Relaxed structures: ZrIn6

One point defect at a time was put into ZrIn6: In vacancy; H interstitial. The perfect cell has 28 atoms. Its lattice was held, and the atoms relaxed.

ZrIn6 (Fm-3m), relaxed in r2SCAN+rVV10:
{"group": "Fm-3m", "cell": {"a": 8.856}, "sites": [["In", "24d", 0, 0.25, 0.25], ["Zr", "4a", 0, 0, 0]]}

A neutral In vacancy in ZrIn6 (Fm-3m), 28-atom cell, relaxed in r2SCAN:
{"group": "Cmmm", "cell": {"a": 12.595, "b": 12.595, "c": 8.906}, "sites": [["In", "2a", 0, 0, 0], ["In", "2c", 0, 0.5, 0.5], ["In", "2d", 0, 0, 0.5], ["In", "4e", 0.25, 0.25, 0], ["In", "4f", 0.25, 0.25, 0.5], ["In", "16r", 0.1217, 0.3793, 0.2375], ["In", "16r", 0.125, 0.1265, 0.2535], ["Zr", "4g", 0.2389, 0, 0], ["Zr", "4j", 0, 0.2554, 0.5]]}

A neutral In vacancy in ZrIn6 (Fm-3m), 28-atom cell, relaxed in PBEsol:
{"group": "Cmmm", "cell": {"a": 12.492, "b": 12.492, "c": 8.833}, "sites": [["In", "2a", 0, 0, 0], ["In", "2c", 0, 0.5, 0.5], ["In", "2d", 0, 0, 0.5], ["In", "4e", 0.25, 0.25, 0], ["In", "4f", 0.25, 0.25, 0.5], ["In", "16r", 0.1213, 0.3793, 0.2367], ["In", "16r", 0.1252, 0.1265, 0.2531], ["Zr", "4g", 0.2393, 0, 0], ["Zr", "4j", 0, 0.2547, 0.5]]}

A neutral In vacancy in ZrIn6 (Fm-3m), 28-atom cell, relaxed in r2SCAN+rVV10:
{"group": "Cmmm", "cell": {"a": 12.525, "b": 12.525, "c": 8.856}, "sites": [["In", "2a", 0, 0, 0], ["In", "2c", 0, 0.5, 0.5], ["In", "2d", 0, 0, 0.5], ["In", "4e", 0.25, 0.25, 0], ["In", "4f", 0.25, 0.25, 0.5], ["In", "16r", 0.1214, 0.3792, 0.2371], ["In", "16r", 0.1253, 0.1263, 0.2536], ["Zr", "4g", 0.2396, 0, 0], ["Zr", "4j", 0, 0.2552, 0.5]]}

A neutral H interstitial in ZrIn6 (Fm-3m), 28-atom cell, relaxed in r2SCAN:
29
Lattice="0 -8.9061 0 0 0 8.9061 -8.9061 0 0" pbc="T T T"
In -6.684 -6.597 0.004
In -6.684 -2.31 0.004
In -6.542 0 2.085
In -4.374 -6.678 2.182
In -6.657 -4.453 2.155
In -2.131 -4.453 2.203
In -4.374 -2.228 2.182
In -2.193 0 2.215
In -8.84 -6.743 2.276
In -8.84 -2.163 2.276
In -2.201 -6.677 4.434
In -6.505 -6.506 4.42
Zr -8.841 -4.453 4.438
In -6.505 -2.4 4.42
In -2.201 -2.229 4.434
Zr -4.536 0 4.479
H -6.473 0 4.762
In -8.827 -6.747 6.598
In -8.827 -2.159 6.598
In -4.385 -6.64 6.677
In -6.684 -4.453 6.736
In -2.114 -4.453 6.68
In -4.385 -2.267 6.677
In -2.182 0 6.651
In -6.436 0 6.93
In -2.128 -6.679 8.888
Zr -4.351 -4.453 8.882
In -2.128 -2.227 8.888
Zr -8.832 0 8.869

A neutral H interstitial in ZrIn6 (Fm-3m), 28-atom cell, relaxed in PBEsol:
29
Lattice="0 -8.833 0 0 0 8.833 -8.833 0 0" pbc="T T T"
In -6.629 -6.55 0.001
In -6.629 -2.283 0.001
In -6.614 -4.417 2.143
In -6.463 0 2.053
In -4.34 -6.61 2.174
In -2.101 -4.417 2.193
In -4.34 -2.223 2.174
In -2.178 0 2.206
In -8.761 -6.697 2.277
In -8.761 -2.136 2.277
In -2.187 -6.615 4.411
In -6.45 -6.462 4.407
Zr -8.761 -4.417 4.411
In -6.45 -2.371 4.407
In -2.187 -2.218 4.411
Zr -4.485 0 4.425
H -6.448 0 4.512
In -8.755 -6.71 6.537
In -8.755 -2.123 6.537
In -4.342 -6.588 6.639
In -2.083 -4.417 6.641
In -4.342 -2.245 6.639
In -2.187 0 6.624
In -6.632 -4.417 6.691
In -6.423 0 6.817
In -2.099 -6.618 8.827
Zr -4.319 -4.417 8.826
In -2.099 -2.215 8.827
Zr -8.761 0 8.821

A neutral H interstitial in ZrIn6 (Fm-3m), 28-atom cell, relaxed in r2SCAN+rVV10:
29
Lattice="0 -8.8562 0 0 0 8.8562 -8.8562 0 0" pbc="T T T"
In -6.655 -6.554 0.003
In -6.655 -2.302 0.003
In -6.504 0 2.072
In -4.35 -6.644 2.165
In -6.612 -4.428 2.152
In -2.119 -4.428 2.188
In -4.35 -2.212 2.165
In -2.174 0 2.212
In -8.79 -6.704 2.264
In -8.79 -2.153 2.264
In -2.195 -6.631 4.41
In -6.471 -6.479 4.397
Zr -8.792 -4.428 4.413
In -6.471 -2.377 4.397
In -2.195 -2.225 4.41
Zr -4.501 0 4.453
H -6.443 0 4.727
In -8.775 -6.724 6.55
In -8.775 -2.132 6.55
In -4.359 -6.592 6.635
In -4.359 -2.264 6.635
In -2.177 0 6.617
In -6.653 -4.428 6.698
In -2.083 -4.428 6.659
In -6.383 0 6.902
In -2.118 -6.646 8.838
Zr -4.332 -4.428 8.833
In -2.118 -2.21 8.838
Zr -8.784 0 8.822
